Triclinic Fr3CsH4O4 from first principles

Fr3CsH4O4 was derived from FrHO (Cmc21; itself a constructed crystal) by replacing 25% of the Fr by Cs in an ordered pattern.

HSE06: hybrid DFT (our DFT code), gave the structure
r2SCAN: meta-GGA DFT (our DFT code), relaxed for itself
PET-MAD-S 1.6: machine-learned potential, relaxed for itself

Computing times, on virtual CPUs of a shared Intel Xeon server
Method | k-points | One run
HSE06 (our DFT code) | 3×3×3 | 2.8 min on 2 CPUs
r2SCAN (our DFT code) | 5×5×5 | 4.1 min on 2 CPUs
HSE12s (VASP) | 3×3×3 | not given
HSE06+BSE (VASP) | 4×4×4 | not given
PET-MAD-S 1.6 | n/a | 1 s on 1 CPU
One run is the wall time to compute the 12-atom cell from scratch, at fixed geometry with those k-points, plus any analysis of its bands, orbitals and charges, which differs between methods. Semilocal runs correct the energies, forces and stresses of HSE06 (our DFT code) for a coarse k-mesh, and a single run's time leaves them out. The time of a method with +BSE in its name includes its semilocal bands and screening, but not the run whose gap it borrows.

The HSE06 k-mesh is coarse, which can put its gap about 0.05 eV off.

The crystal is triclinic (P1). Its primitive cell in extended XYZ format, in Å:
12
Lattice="2.241 -5.995 0.002 4.4701 -0.006 4.6079 -4.4707 0.0026 4.6085" pbc="T T T"
H -2.241 -0.56 6.417
H 2.243 -0.476 6.376
H 4.48 -5.49 4.096
H 0 -5.464 4.106
O 2.23 -1.308 2.417
O 2.257 -1.184 7.029
O -0.016 -4.754 4.758
O 4.477 -4.752 4.714
Cs 2.237 -4.346 2.201
Fr 2.24 -4.311 6.815
Fr -0.006 -1.675 4.518
Fr 4.483 -1.68 4.513

Cs has 4 H at 3.10 to 3.17 and 3 O at 3.05 to 3.09 Å.

At 0 K, PBEsol in our DFT code finds no imaginary vibration at the zone centre.

Property | Method and value
Band gap (eV) | HSE06 gives 4.48, r2SCAN gives 3.82
Formation energy (eV/atom) | HSE06 gives −1.243, r2SCAN gives −1.361
Volume per atom (Å³) | HSE06 gives 20.58, r2SCAN gives 19.64, PET-MAD-S 1.6 gives 19.43
Bulk modulus (GPa) | HSE06 gives 9, r2SCAN gives 20, PET-MAD-S 1.6 gives 21
Harmonic-mean electron mass (m_e) | r2SCAN gives 0.311
Shear modulus (GPa) | HSE06 gives 5, r2SCAN gives 10, PET-MAD-S 1.6 gives 13

In HSE06 the gap is direct in this ordered cell. Excitons were added by the Bethe-Salpeter equation (HSE06+BSE, in VASP), on PBEsol bands moved rigidly to the gap of HSE06. The equation's k-mesh and limited bands can put its refractive index 5% off, or 10% near the absorption edge. HSE06's gap is often 1 to 3 eV too narrow in a wide-gap crystal, and about 1 eV in a thin film, which puts the excitons too low by as much, and an index up to 15% too high. In HSE06+BSE, the mean refractive index at 589 nm is 1.84.